Relaxed surfaces of RbBaAsSe4 (Pnma)

Miller indices refer to the conventional cell with roughly a = 18.4 Å, b = 7.2 Å, c = 6.8 Å. A slab's termination, or an adsorbate's site, needn't be the most stable one. Unless it was free, the lattice is the bulk crystal's, which may come from another functional.

A (100) slab (4 As, 4 Ba, 4 Rb and 16 Se atoms), relaxed in r2SCAN+rVV10:
28
Lattice="7.1504 0 0 0 6.9702 0 0 0 32.7338" pbc="T T F"
Rb 1.788 3.479 8.196
Se 5.363 3.077 8.572
Se 0.09 6.31 9.391
Se 3.485 6.31 9.391
As 5.363 5.03 9.79
Ba 5.363 1.391 11.379
Se 1.788 2.28 11.388
Se 5.363 4.674 12.12
Ba 1.788 5.56 12.176
As 1.788 1.948 13.711
Se 3.651 0.664 14.165
Se 7.075 0.664 14.165
Se 1.788 3.854 14.984
Rb 5.363 3.548 15.565
Rb 1.788 0.063 17.168
Se 5.363 0.369 17.75
Se 0.076 4.149 18.569
Se 3.5 4.149 18.569
As 5.363 5.433 19.023
Se 1.788 1.189 20.614
Ba 5.363 2.075 20.558
Se 5.363 5.765 21.346
Ba 1.788 4.876 21.355
As 1.788 1.545 22.944
Se 3.666 2.825 23.343
Se 7.06 2.825 23.343
Se 1.788 6.562 24.162
Rb 5.363 6.964 24.538

A (210) slab (8 As, 8 Ba, 8 Rb and 32 Se atoms), relaxed in r2SCAN+rVV10:
56
Lattice="6.9702 0 0 0 23.2609 0 0 0 25.2885" pbc="T T F"
Rb 6.635 3.144 8.142
Rb 3.821 14.774 8.142
Se 3.958 5.469 8.295
Se 5.771 8.807 8.299
Se 2.849 11.292 8.271
Se 6.498 17.099 8.295
Se 4.684 20.438 8.299
Se 0.636 22.922 8.271
Ba 1.998 8.179 8.915
Ba 1.487 19.81 8.915
Se 3.887 1.445 9.335
Se 6.568 13.075 9.335
As 5.314 6.883 9.516
As 5.141 18.513 9.516
As 1.95 0.442 10.005
As 1.536 12.072 10.005
Se 0.233 5.79 10.275
Se 3.252 17.421 10.275
Ba 4.905 10.826 11.018
Ba 5.55 22.457 11.018
Se 0.648 1.929 11.212
Se 2.837 13.56 11.212
Se 4.106 7.583 11.388
Se 6.349 19.214 11.388
Se 1.228 10.27 11.501
Se 2.258 21.901 11.501
Rb 3.445 4.157 11.678
Rb 0.04 15.787 11.678
Rb 6.93 7.474 13.611
Rb 3.525 19.104 13.611
Se 4.713 1.36 13.788
Se 5.743 12.991 13.788
Se 0.621 4.047 13.901
Se 2.864 15.678 13.901
Se 4.133 9.701 14.076
Se 6.322 21.332 14.076
Ba 1.42 0.804 14.27
Ba 2.065 12.435 14.27
Se 3.718 5.84 15.014
Se 6.737 17.47 15.014
As 5.435 11.189 15.283
As 5.021 22.819 15.283
As 1.829 4.748 15.772
As 1.656 16.378 15.772
Se 0.402 10.186 15.954
Se 3.083 21.816 15.954
Ba 5.483 3.451 16.373
Ba 4.972 15.082 16.373
Se 6.334 0.339 17.017
Se 2.286 2.823 16.99
Se 0.472 6.161 16.993
Se 4.121 11.969 17.017
Se 1.199 14.454 16.99
Se 3.013 17.792 16.993
Rb 3.15 8.487 17.147
Rb 0.336 20.117 17.147

A (310) slab (12 As, 12 Ba, 12 Rb and 48 Se atoms), relaxed in r2SCAN+rVV10 with the first 40 atoms held:
84
Lattice="6.9702 0 0 0 28.226 0 0 0 31.203" pbc="T T F"
Se 0.663 4.193 12.597
Se 2.822 18.421 12.696
Rb 6.958 20.678 12.69
Se 4.665 1.631 12.959
Ba 4.906 15.733 12.972
Se 3.84 6.158 13.166
Se 0.355 10.672 13.389
Ba 1.421 1.097 13.584
Se 1.18 15.199 13.596
Rb 3.473 24.378 13.865
Se 6.307 26.635 13.86
Se 4.148 12.637 13.958
As 1.953 5.311 14.157
As 5.018 0.123 14.722
Se 2.822 21.023 14.921
Se 0.663 7.025 15.02
Rb 3.497 9.282 15.014
Ba 5.55 4.337 15.295
Se 5.79 18.461 15.283
Se 6.615 22.988 15.49
Se 3.13 27.502 15.713
Se 2.305 3.803 15.92
Ba 2.065 17.927 15.908
Rb 0.012 12.982 16.189
Se 4.148 15.239 16.183
Se 6.307 1.241 16.282
As 1.533 22.141 16.481
As 5.438 16.954 17.046
Se 0.663 9.627 17.245
Se 2.822 23.855 17.343
Rb 6.958 26.112 17.338
Se 4.665 7.065 17.607
Ba 4.906 21.168 17.619
Se 3.84 11.592 17.814
Se 0.355 16.106 18.037
Ba 1.421 6.531 18.231
Se 1.18 20.633 18.244
Rb 3.473 1.586 18.513
Se 6.307 3.843 18.507
Se 4.148 18.071 18.606
Se 0.603 26.979 7.953
Se 4.682 24.517 8.435
Se 3.86 0.732 8.557
Se 6.488 21.262 9.156
Ba 1.483 24.105 9.19
Rb 3.75 19.059 9.413
As 1.916 28.147 9.431
As 5.136 22.914 10.044
Se 2.874 15.606 10.257
Se 0.591 1.595 10.374
Rb 3.435 3.529 10.456
Ba 5.528 27.106 10.631
Se 5.856 13.122 10.719
Se 6.603 17.556 10.88
Se 3.243 22.019 11.033
Se 2.261 26.697 11.295
Ba 2.078 12.662 11.44
Se 4.1 9.847 11.473
Se 6.341 23.995 11.724
Rb 6.806 7.678 11.817
As 1.538 16.707 11.799
As 5.426 11.53 12.35
As 1.941 10.734 18.853
As 5.023 5.558 19.404
Rb 3.321 14.587 19.386
Se 2.856 26.495 19.479
Se 0.615 12.417 19.73
Ba 5.563 9.603 19.763
Se 5.746 23.793 19.908
Se 6.729 0.245 20.17
Se 3.118 4.709 20.323
Se 2.37 9.142 20.484
Ba 2.043 23.384 20.572
Rb 6.92 18.735 20.747
Se 4.076 20.669 20.829
Se 6.359 6.658 20.946
As 1.651 27.577 21.159
Rb 0.265 3.205 21.79
As 5.401 22.343 21.772
Se 3.003 1.002 22.047
Ba 4.968 26.385 22.013
Se 0.375 21.532 22.646
Se 1.196 25.974 22.768
Se 4.088 23.511 23.25

A (410) slab (12 As, 12 Ba, 12 Rb and 48 Se atoms), relaxed in r2SCAN+rVV10:
84
Lattice="6.9702 0 0 0 33.9794 0 0 0 27.6746" pbc="T T F"
Se 2.947 3.135 7.955
Se 0.538 20.124 7.955
Se 6.649 5.163 8.265
Se 3.807 22.153 8.265
Se 5.814 0.813 8.772
Se 4.641 17.802 8.772
As 1.634 4.513 9.236
As 1.851 21.503 9.236
Ba 2.035 0.486 9.578
Ba 1.45 17.475 9.578
Rb 0.021 8.214 9.772
Rb 3.464 25.204 9.772
Se 2.947 6.314 9.909
Se 6.452 14.674 9.92
Se 0.539 23.304 9.909
Se 4.004 31.664 9.92
Rb 3.716 12.581 10.539
Rb 6.739 29.571 10.539
Ba 4.984 3.657 10.591
As 5.104 16.435 10.582
Ba 5.472 20.646 10.591
As 5.351 33.425 10.582
Se 1.289 3.365 11.309
Se 2.196 20.355 11.309
Se 2.828 9.238 11.681
Se 3.219 15.695 11.699
Se 0.657 26.228 11.681
Se 0.266 32.685 11.699
Se 6.473 11.018 12.026
Se 3.982 28.008 12.026
Se 4.132 0.727 12.104
Se 6.324 17.717 12.104
Se 5.769 6.758 12.67
Se 4.686 23.747 12.67
Ba 2.169 6.237 13.135
As 1.474 10.481 13.091
Ba 1.316 23.226 13.135
As 2.011 27.471 13.091
Rb 6.822 14.539 13.526
Rb 3.633 31.528 13.526
Se 2.635 12.35 13.786
Se 0.85 29.339 13.786
Se 4.335 3.574 13.889
Se 6.12 20.563 13.889
Rb 0.148 1.385 14.149
Rb 3.337 18.374 14.149
Ba 4.801 9.687 14.539
Ba 5.654 26.677 14.539
As 5.496 5.442 14.583
As 4.959 22.432 14.583
Se 1.201 9.166 15.005
Se 2.284 26.155 15.005
Se 0.497 4.906 15.648
Se 2.839 15.196 15.571
Se 2.988 21.895 15.648
Se 0.647 32.186 15.571
Se 3.751 0.228 15.975
Se 4.142 6.685 15.993
Se 6.704 17.218 15.975
Se 6.313 23.675 15.993
Se 5.681 12.558 16.365
Se 4.774 29.548 16.365
Rb 3.254 3.342 17.136
Ba 1.986 12.267 17.084
As 1.619 16.478 17.093
Rb 0.231 20.332 17.136
Ba 1.499 29.256 17.084
As 1.866 33.468 17.093
Se 0.519 1.249 17.755
Se 4.024 9.609 17.765
Se 2.967 18.239 17.755
Se 6.432 26.599 17.765
Rb 6.949 7.709 17.902
Rb 3.506 24.699 17.902
Ba 4.935 15.438 18.097
Ba 5.52 32.428 18.097
As 5.336 11.41 18.438
As 5.119 28.4 18.438
Se 1.156 15.111 18.903
Se 2.329 32.101 18.903
Se 0.322 10.76 19.41
Se 3.163 27.75 19.41
Se 4.023 12.789 19.719
Se 6.432 29.778 19.719
